Relaxed structures: amorphous Si0.7Y0.3O1.59N0.18 on GaN

The learned potential PET-MAD made the insulator by melting and quenching. DFT then relaxed each cell, the stacks only partly.

A cell of the glass alone (N6O65Si28Y12), relaxed in r2SCAN:
111
Lattice="11.2386 -0.6028 0.1792 -0.6028 11.93 0.0736 0.1792 0.0736 11.9411" pbc="T T T"
O 3.157 7.098 0.117
O 6.909 0.364 0.334
O 10.096 3.624 0.316
N 8.19 6.108 0.258
Y 0.948 8.432 0.407
O 5.002 9.086 0.359
O 0.31 6.435 0.467
Si 8.598 7.655 0.747
O 10.089 8.281 0.714
Y 4.236 11.175 0.668
O 1.628 2.093 0.957
Si 4.188 7.912 1.095
O 10.615 11.266 1.304
O 2.076 11.552 1.362
Si 1.351 0.547 1.554
O 4.677 1.316 1.631
Si 4.4 2.918 1.551
O 8.976 1.788 1.757
Si 9.722 3.177 1.877
O 5.875 3.502 1.883
Y 6.626 5.613 1.863
O 3.008 8.806 1.851
O 4.998 6.928 2.015
Y 7.014 1.34 2.348
O 8.099 7.514 2.377
O 8.576 4.218 2.575
O 10.999 3.279 2.82
O 5.2 11.067 2.765
O 3.469 3.296 2.868
O 0.77 8.741 2.888
O 1.469 0.986 3.158
Si 2.353 8.974 3.334
Y 3.604 0.379 3.429
Y 1.37 3.118 3.677
Si 8.24 8.264 3.834
O 7.026 9.316 3.884
O 6.633 5.083 4.028
O 9.695 8.942 3.99
O 2.727 10.356 3.97
Si 6.167 10.665 4
Si 7.926 4.102 4.087
O 7.647 0.067 4.172
Si -0.189 8.741 4.282
O 7.344 2.649 4.416
O 2.775 7.878 4.452
O 4.956 1.509 4.625
Y 4.963 3.768 4.669
O 10.605 6.547 4.705
O 8.153 7.182 5.064
O 8.976 4.588 5.197
O 5.331 10.634 5.441
O 3.398 5.024 5.452
Si 9.307 6.129 5.547
N 0.638 9.21 5.607
O 1.404 2.943 5.841
Si 2.104 8.535 5.848
Y 6.569 1.112 5.867
O 5.602 8.165 6.351
O 3.245 9.424 6.595
Si 4.833 9.559 6.586
O 5.586 2.993 6.732
Si 3.057 5.812 6.792
O 2.055 7.138 6.782
O 6.892 5.751 7.129
O 9.495 5.991 7.211
Si 1.786 3.292 7.337
Si 5.877 7.006 7.501
O 4.408 6.242 7.575
O 1.946 4.902 7.656
O 3.199 2.664 7.853
O 5.108 0.883 8.042
Si 4.782 2.527 8.044
Si 8.177 5.227 7.992
O 5.209 10.353 7.969
N 8.275 3.553 8.267
O 0.67 2.687 8.424
Y 0.443 7.155 8.426
O 0.641 9.253 8.507
O 6.583 7.778 8.684
O 1.12 0.006 8.787
Si 4.334 11.361 8.95
O 2.816 10.87 9.139
Si 1.221 10.498 9.319
Si 0.962 1.433 9.503
Si 7.201 3.034 9.466
N 5.487 3.302 9.453
O 8.174 5.924 9.48
O 7.683 1.494 9.785
O 4.314 8.162 9.876
Y 9.949 2.818 10.009
O 10.88 4.86 10.095
O 3.782 5.458 10.085
O 1.797 7.249 10.061
Y 6.285 9.109 10.305
O 2.287 1.871 10.361
Si 3.36 7.03 10.4
O 7.849 11.006 10.439
N 5.168 11.399 10.394
O 10.845 0.861 10.553
Si 7.302 0.147 10.697
Si 4.81 4.383 10.689
O 7.901 3.73 10.842
Si 7.718 5.392 10.935
O 0.785 10.282 10.878
O 1.446 4.212 11.25
O 6.064 5.295 11.291
Si 0.232 5.297 11.452
Si 2.362 2.942 11.602
Y 9.799 10.443 11.615
O 8.009 8.872 11.842
N 3.985 3.474 11.931

A cell of the glass alone (N6O65Si28Y12), relaxed in r2SCAN:
111
Lattice="11.6592 -0.077 0.3318 -0.077 11.3082 -0.203 0.3318 -0.203 11.6947" pbc="T T T"
O 1.39 3.872 0.076
O 1.199 1.323 0.207
O 9.802 7.265 0.361
Si 10.349 8.78 0.529
O 0.269 8.971 0.461
Si 1.704 8.183 0.663
O 7.127 2.184 0.909
O 10.512 2.501 0.931
Si 6.814 0.593 1.011
O 1.323 6.716 1.282
Si 6.161 7.638 1.333
O 5.24 0.58 1.403
Y 4.908 2.893 1.406
Si 11.658 1.611 1.643
Si 1.628 4.092 1.695
O 3.183 4.482 1.832
O 7.415 8.572 1.788
O 4.757 8.121 1.871
O 7.719 11.165 1.89
O 2.197 8.904 1.998
O 9.784 9.27 1.986
O 6.503 6.226 2.081
Y 8.673 6.229 2.132
Y 3.924 10.295 2.239
O 11.095 0.353 2.41
Si 8.313 9.786 2.425
N 1.063 2.632 2.477
O 0.778 5.048 2.831
Y 0.301 10.075 2.822
O 8.866 4.292 2.896
Y 4.375 6.054 2.949
Si 1.148 6.691 2.929
N 2.175 -0.017 2.978
O 5.25 4 3.305
Si 2.06 1.524 3.384
O 3.577 2.182 3.461
O 2.497 6.836 3.809
O 11.503 7.408 3.84
O 5.318 10.622 3.838
O 8.578 9.704 4.008
Si 4.227 3.361 4.389
Si 8.862 3.922 4.458
O 8.247 6.726 4.492
O 9.13 2.333 4.827
Y 0.568 3.833 4.759
O 3.066 4.345 4.946
O 5.423 6.32 4.899
O 1.412 1.726 4.952
O 10.164 4.69 5.135
O 11.577 10.672 5.243
N 7.382 4.34 5.27
Si 6.979 6.042 5.289
Si 5.334 10.108 5.315
O 5.088 2.733 5.603
O 4.18 8.953 5.574
Si 8.261 9.901 5.565
Y 10.277 6.858 5.662
O 0.842 5.776 5.76
O 6.739 9.457 5.77
O 2.397 10.81 5.772
Si 1.082 0.323 5.851
Y 3.159 6.433 6.1
O 8.809 0.064 6.186
Si 6.455 3.3 6.239
Si 8.824 1.655 6.281
Si 2.955 9.516 6.536
O 9.011 8.866 6.606
O 5.199 -0.049 6.691
O 1.985 8.253 6.706
O 7.327 2.058 6.761
O 7.117 6.37 6.91
O 0.838 0.984 7.305
O 9.866 2.269 7.338
Si 0.476 5.548 7.347
O 0.221 3.891 7.398
O 5.936 4.055 7.635
O 10.692 6.215 7.791
O 4.595 6.321 7.839
Si 6.057 5.736 7.969
Si 4.708 10.951 8.021
N 3.542 9.832 8.11
O 1.71 6.065 8.2
Si 8.77 9.245 8.262
Si 10.698 2.968 8.545
O 7.607 10.386 8.504
O 10.127 10.041 8.574
Si 0.858 0.876 8.941
O 8.571 7.9 9.068
Y 2.052 8.267 9.067
N 0.861 10.618 9.304
N 5.53 0.545 9.359
O 6.824 5.528 9.405
O 2.043 1.922 9.494
O 9.934 4.006 9.524
O 11.152 1.766 9.569
Y 5.627 2.774 9.651
Si 7.158 0.228 9.76
O 7.726 1.78 9.829
O 11.511 8.037 9.762
Si 11.138 9.653 9.777
Y 9.816 6.395 9.864
Si 6.899 5.435 11.043
O 2.863 7.953 11.019
Si 2.329 2.263 11.07
O 7.311 10.944 11.069
O 3.957 2.364 11.202
O 10.224 9.702 11.162
Y 9.219 2.794 11.395
O 5.958 4.167 11.411
O 8.429 5.077 11.517
O 6.53 6.974 11.469

A cell of the glass alone (N6O65Si28Y12), relaxed in r2SCAN:
111
Lattice="11.3475 0.1606 0.0412 0.1606 11.8248 0.014 0.0412 0.014 11.5435" pbc="T T T"
N 8.142 11.928 0.31
Si 7.764 7.73 0.419
O 1.673 8.679 0.446
O 4.515 1.214 0.506
O 4.022 7.678 0.477
Si 7.034 10.722 0.527
O 9.267 7.175 0.567
Si 1.158 2.482 0.739
O 2.749 3.084 0.687
Si 5.15 6.468 0.75
O 0.438 3.934 0.755
Y 2.097 5.386 1.218
N 7.588 9.259 1.199
O 10.69 11.794 1.166
Y 9.822 5.049 1.298
Y 10.569 8.908 1.346
N 6.593 6.989 1.489
O 4.387 5.376 1.684
O 6.01 11.239 1.686
Si 5.386 0.925 1.834
O 6.604 2.037 1.79
N 9.314 2.394 2.049
O 11.414 6.697 1.991
O 0.686 1.694 2.062
Si 10.517 1.199 2.356
Si 6.558 8.509 2.417
Y 3.051 8.888 2.416
O 5.076 8.925 2.654
Si 7.873 2.276 2.886
O 2.307 6.708 2.971
O 0.8 8.872 2.951
O 4.635 1.074 3.216
O 9.123 5.461 3.229
O 9.646 8.962 3.233
Si 0.788 7.244 3.251
O 2.967 10.957 3.267
O 7.311 3.652 3.607
Y 5.151 4.951 3.806
N 10.495 0.397 3.852
O 7.204 8.515 3.896
O 7.813 1.152 4.066
Si 4.002 11.809 4.172
Si 8.26 4.818 4.383
O 3.81 3.545 4.495
Si 8.692 9.083 4.501
Y 1.083 10.633 4.482
O 0.129 6.919 4.678
Si 9.089 0.254 4.764
O 2.628 8.665 4.755
O 8.348 10.684 4.824
O 4.506 6.694 4.934
O 7.005 5.657 4.97
O 2.901 0.998 5.056
O 5.033 11.02 5.12
Si 3.701 2.371 5.596
O 9.178 4.172 5.556
Si 3.311 7.537 5.646
O 10.819 10.08 5.715
O 8.616 8.231 5.845
Y 6.527 7.534 5.958
Y 6.411 0.264 6.147
O 5.159 1.912 6.106
Si 0.457 6.753 6.241
O 8.985 0.781 6.316
O 2.111 6.461 6.285
O 0.079 3.042 6.607
O 2.768 2.884 6.813
Si 10.164 4.283 6.842
O 10.856 5.757 6.856
O 1.708 10.319 6.86
O 4.017 8.062 7.022
Si 0.243 9.641 7.034
O 0.36 8.02 7.266
Si 1.417 3.146 7.602
O 6.977 7.255 7.975
O 5.729 10.979 8.039
Y 10.107 1.46 8.076
Y 3.563 10.037 8.112
N 9.466 3.64 8.243
O 10.804 10.582 8.312
O 1.055 1.743 8.478
O 1.504 4.466 8.467
Y 2.845 6.169 8.532
O 4.504 4.909 8.701
O 8.244 10.897 8.829
O 9.314 8.493 8.852
Si 8.109 7.412 9.054
Si 9.547 10.018 9.188
O 7.036 4.201 9.328
O 8.963 6.07 9.31
Si 6.71 11.383 9.287
O 6.685 1.149 9.414
Si 8.667 4.503 9.435
O 2.547 11.43 9.445
O 3.057 8.386 9.537
Si 1.979 1.095 9.699
O 3.3 2.052 9.84
Si 5.566 4.65 9.829
O 9.768 1.113 10.222
O 7.373 7.872 10.433
O 6.258 10.569 10.636
O 5.593 5.908 10.845
O 2.265 6.32 10.792
O 10.018 10.249 10.769
O 5.234 3.416 10.913
O 8.916 4.039 10.99
Si 2.71 7.894 11.023
O 1.124 1.46 11.05
Y 7.604 2.176 11.072
Si 3.968 2.47 11.229
Si 9.759 11.806 11.391

A cell of the glass alone (N6O65Si28Y12), relaxed in r2SCAN:
111
Lattice="12.2628 0.3706 0.1948 0.3706 11.11 -0.3197 0.1948 -0.3197 11.3765" pbc="T T T"
N 2.518 7.008 0.133
N 8.547 8.275 0.129
Si 0.601 1.706 0.198
O 9.886 11.235 0.178
Y 6.954 4.7 0.25
O 3.408 9.65 0.256
O 6.965 0.983 0.355
O 9.231 5.473 0.403
Si 0.83 7.055 0.445
O 6.197 9.307 0.505
Y 5.11 0.186 0.931
N 11.268 2.196 0.914
Si 2.696 8.403 1.063
Y 11.189 4.538 1.168
Si 7.298 8.336 1.188
O 6.604 6.81 1.347
O 12.386 6.278 1.493
O 1.035 8.416 1.457
Si 10.373 0.957 1.586
O 1.544 1.95 1.558
O 11.697 11.066 2.154
O 5.927 4.578 2.296
O 3.319 8.47 2.537
O 9.227 1.424 2.697
Si 6.491 6.01 2.785
O 7.392 8.745 2.779
O 5.496 10.845 2.821
Si 1.053 2.425 3.079
O 8.056 5.795 3.25
N 12.058 3.924 3.418
Y 4.042 4.217 3.584
Si 12.193 11.335 3.667
O 0.718 0.987 3.84
O 5.514 6.736 3.779
Y 1.506 7.779 3.827
O 2.389 2.793 3.954
Y 4.837 8.875 3.979
N 5.329 2.338 4.092
O 8.691 10.528 4.064
Si 9.013 0.892 4.209
O 2.85 5.981 4.207
Si 8.176 9.02 4.173
O 0.472 9.687 4.24
Si 4.936 0.718 4.422
O 9.282 7.852 4.417
Si 8.874 6.26 4.568
O 10.178 5.379 4.778
O 10.49 0.684 4.867
O 8.144 2.042 4.939
Si 11.59 4.522 4.939
O 3.66 -0.018 5.143
O 3.235 8.147 5.201
Si 6.565 2.184 5.275
O 6.975 8.682 5.288
O 0.399 5.138 5.505
Si 3.589 6.522 5.642
O 6.046 0.652 5.732
O 4.266 4.79 5.729
O 7.741 6.152 5.765
O 0.379 7.705 5.831
Y 2.207 1.35 5.921
O 11.284 3.38 6.076
O 5.113 7.047 6.314
Si 6.693 7.365 6.298
O 6.39 3.349 6.41
O 0.223 0.75 6.45
Si 0.816 6.332 6.549
Y 11.717 10.182 6.583
O 3.954 2.359 6.876
Si 4.788 3.744 6.859
O 2.439 6.294 6.854
O 9.531 10.008 6.925
Si 11.643 2.344 7.263
O 7.197 7.331 7.817
O 6.85 10.068 7.752
Si 8.36 10.654 7.785
O 7.874 1.187 7.976
O 10.419 1.56 7.96
O 2.523 0.238 8.058
Y 4.75 0.463 8.131
Y 7.438 4.978 8.121
O 12.259 6.574 8.123
O 0.371 2.706 8.152
O 9.083 3.695 8.232
O 0.497 10.054 8.189
N 5.074 4.45 8.34
Si 9.04 2.16 8.632
Si 1.884 10.549 8.772
O 2.093 4.504 9.113
O 2.742 9.189 9.153
Si 0.842 3.614 9.416
O 8.651 10.366 9.434
Si 11.67 6.464 9.596
O 10.085 6.703 9.574
Y 7.031 8.563 9.618
O 4.759 1.9 9.678
Si 5.333 3.384 9.669
Y 3.678 5.811 9.665
O 4.872 7.739 9.729
O 6.966 3.35 9.763
O 5.134 10.293 9.836
O 11.821 4.909 10.111
O 7.646 5.993 10.106
Si 4.057 9.09 10.052
O 9.085 1.748 10.215
O 1.338 0.252 10.547
O 12.426 7.417 10.657
O 1.019 2.827 10.826
Si 9.068 6.473 10.84
Si 8.533 0.385 10.936
O 4.938 4.342 10.942

A cell of the glass alone (N6O65Si28Y12), relaxed in r2SCAN:
111
Lattice="11.4543 0.1118 0.053 0.1118 11.5708 0.2793 0.053 0.2793 11.7005" pbc="T T T"
Si 4.25 4.359 0.295
O 5.172 8.722 0.278
Si 0.256 9.476 0.316
O 5.84 11.484 0.565
O 10.033 3.25 0.843
O 5.768 4.854 0.834
O 3.194 5.507 0.845
O 10.109 9.453 0.815
O 7.675 9.307 1.042
Si 8.844 10.493 1.059
O 3.883 3.035 1.179
Y 7.936 3.165 1.203
O 1.199 8.574 1.23
N 1.398 1.615 1.341
Y 8.958 7.242 1.354
O 10.907 6.341 1.485
Si 6.18 8.893 1.527
Si 2.932 1.962 1.939
O 7.936 5.266 2.033
O 6.527 7.345 1.964
O 3.837 0.599 2.077
Si 6.377 5.702 2.09
Si 5.431 11.597 2.152
O 6.425 1.059 2.502
O 8.886 10.887 2.639
N 5.508 9.944 2.666
Y 11.083 2.324 2.77
O 0.383 4.149 2.933
Si 11.43 5.789 2.928
O 3.66 7.926 3.038
O 8.72 2.108 3.053
Y 3.265 5.788 3.176
O 1.265 6.605 3.221
O 5.463 5.387 3.348
O 11.301 10.395 3.438
O 2.792 2.638 3.454
O 9.421 8.421 3.518
Y 1.506 8.825 3.566
Si 9.779 10.069 3.726
Si 7.306 1.667 3.779
Si 4.576 9.027 3.819
O 10.297 6.093 4.073
O 6.581 2.977 4.303
O 3.386 10.005 4.402
O 0.614 1.726 4.77
Si 9.979 7.494 4.798
O 5.586 8.367 4.846
Si 2.207 2.053 4.872
O 7.32 0.578 4.961
O 9.184 10.283 5.216
O 3.044 0.732 5.264
O 3.829 5.778 5.337
O 11.221 8.377 5.319
Y 5.67 4.5 5.438
Si 2.974 10.708 5.887
O 2.498 3.2 5.968
O 8.961 7.243 5.98
N 2.114 7.769 5.973
N 1.327 10.349 6.122
Si 8.204 11.114 6.218
O 6.915 5.893 6.408
Si 3.018 6.548 6.522
Si 0.888 8.754 6.47
Y 11.487 0.736 6.834
Y 6.169 8.157 6.81
O 4.17 10.283 6.894
O 9.075 0.291 6.955
O 7.065 10.261 7.026
Si 8.327 6.264 7.152
O 4.65 3.828 7.346
Si 3.006 3.866 7.369
O 2.384 5.357 7.432
O 9.303 5.011 7.481
O 4.198 7.172 7.637
O 1.816 0.724 7.9
O 10.296 2.476 8
O 11.563 8.74 7.963
N 7.811 7.303 8.323
Si 9.317 3.694 8.448
O 7.831 3.034 8.538
Y 5.398 11.018 8.467
O 2.457 3.113 8.678
O 4.291 1.274 8.757
Si 2.674 1.522 8.958
Y 9.098 0.862 9.078
O 11.042 11.183 9.051
Y 5.701 3.028 9.244
Si 3.827 7.499 9.202
Si 10.985 9.589 9.215
O 4.362 9.154 9.433
O 9.397 9.307 9.413
O 6.757 0.665 9.491
Si 8.254 8.164 9.65
O 2.422 7.201 9.78
O 6.881 9.171 9.894
O 9.719 4.087 9.997
O 5.122 7.026 10.141
O 2.409 1.175 10.525
O 4.473 4.277 10.467
Si 5.519 8.558 10.487
O 0.305 8.993 10.543
O 11.439 2.252 10.774
O 8.524 7.39 11.027
Si 6.952 0.923 11.107
Si 10.886 3.771 11.112
O 0.525 4.81 11.096
O 6.782 2.536 11.292
N 8.538 0.444 11.426
Si 1.121 1.257 11.513
Y 1.376 6.672 11.602
O 0.61 11.319 11.919

A cell of the glass alone (N6O65Si28Y12), relaxed in r2SCAN:
111
Lattice="11.6038 0.0953 0.017 0.0953 11.3697 -0.2521 0.017 -0.2521 11.4056" pbc="T T T"
Si 3.086 1.427 0.094
Y 4.383 5.51 0.106
O 1.829 0.463 0.403
O 2.78 2.946 0.607
O 10.032 5.825 0.836
O 4.397 0.831 0.885
O 1.971 8.297 0.926
O 8.019 0.191 1.044
Y 0.666 6.211 1.036
O 7.649 8.882 1.22
O 10.909 0.9 1.341
O 6.061 4.199 1.304
Si 8.794 4.74 1.292
O 2.587 5.236 1.602
Si 0.847 0.555 1.688
Y 6.906 2.091 1.67
Si 7.574 10.372 1.716
O 3.79 9.794 1.788
Si 1.979 3.57 1.94
O 0.44 4.146 1.949
O 9.036 3.277 1.955
Si 4.512 11.23 2.019
O 5.069 6.374 2.166
Si 2.29 9.344 2.154
O 1.182 10.516 2.226
O 6.118 10.986 2.163
N 7.933 5.784 2.308
O 1.259 1.923 2.478
Si 6.307 5.343 2.463
Y 8.949 7.785 2.478
O 11.327 7.575 2.745
O 8.618 10.367 3.004
O 5.417 2.52 3.202
Y 10.786 2.632 3.335
O 2.979 3.495 3.298
N 3.633 0.577 3.548
O 2.179 8.381 3.457
Y 3.608 5.848 3.73
Si 3.936 2.212 3.797
O 7.728 1.507 3.955
Si 0.758 7.626 3.996
O 5.972 4.99 4.062
O 1.4 6.145 4.254
O 7.635 8.068 4.327
Si 8.7 0.24 4.355
O 10.178 0.832 4.411
O 10.509 4.422 4.732
O 5.617 9.851 5.082
Y 6.393 2.876 5.194
Si 7.133 9.351 5.226
O 0.196 8.367 5.282
O 4.177 2.299 5.392
O 0.812 2.41 5.369
N 8.18 10.707 5.482
O 3.166 4.733 5.719
Y 6.926 6.382 5.693
O 1.567 11.124 5.743
Y 4.112 0.089 5.791
O 8.028 4.465 5.797
Y 1.002 4.59 5.774
O 4.782 6.667 5.785
Si 9.599 4.609 6.051
Si 0.962 1.23 6.43
O 6.083 1.081 6.522
Si 4.199 5.455 6.688
O 9.944 6.067 6.736
O 7.205 8.481 6.705
Si 7.4 0.294 6.985
Y 0.552 9.584 7.003
O 10.176 3.513 7.114
O 5.523 4.483 7.071
O 11.142 1.12 7.323
O 8.526 1.417 7.292
O 2.134 1.646 7.559
N 0.889 5.923 7.601
Si 9.915 2.071 7.763
O 3.564 10.725 7.812
O 2.414 8.246 7.891
O 7.083 10.724 8.01
O 3.578 5.899 8.094
Si 10.902 6.36 8.105
O 5.088 8.791 8.138
Si 6.663 9.165 8.096
O 10.887 8.073 8.402
Si 2.145 6.562 8.502
Si 3.604 9.227 8.526
Si 6.147 4.55 8.643
O 6.73 6.096 8.596
O 1.193 10.972 8.649
Si 2.38 0.495 8.698
O 7.453 3.566 8.705
O 9.68 2.281 9.399
N 10.334 5.566 9.423
O 7.287 8.506 9.403
O 5.139 4.189 9.79
O 9.965 10.102 9.755
O 3.232 1.179 9.898
Si 10.82 8.783 9.924
Si 8.238 2.997 9.998
Si 6.802 7.056 9.982
O 3.304 9.187 10.121
N 2.071 6.63 10.203
O 0.723 9.048 10.347
Si 9.628 6.242 10.706
O 5.433 6.95 10.747
Si 2.08 8.234 10.692
O 7.636 1.772 10.817
O 8.061 6.571 10.851
Y 9.557 0.498 11.077
O 8.502 4.133 11.104
O 10.35 7.72 11.083
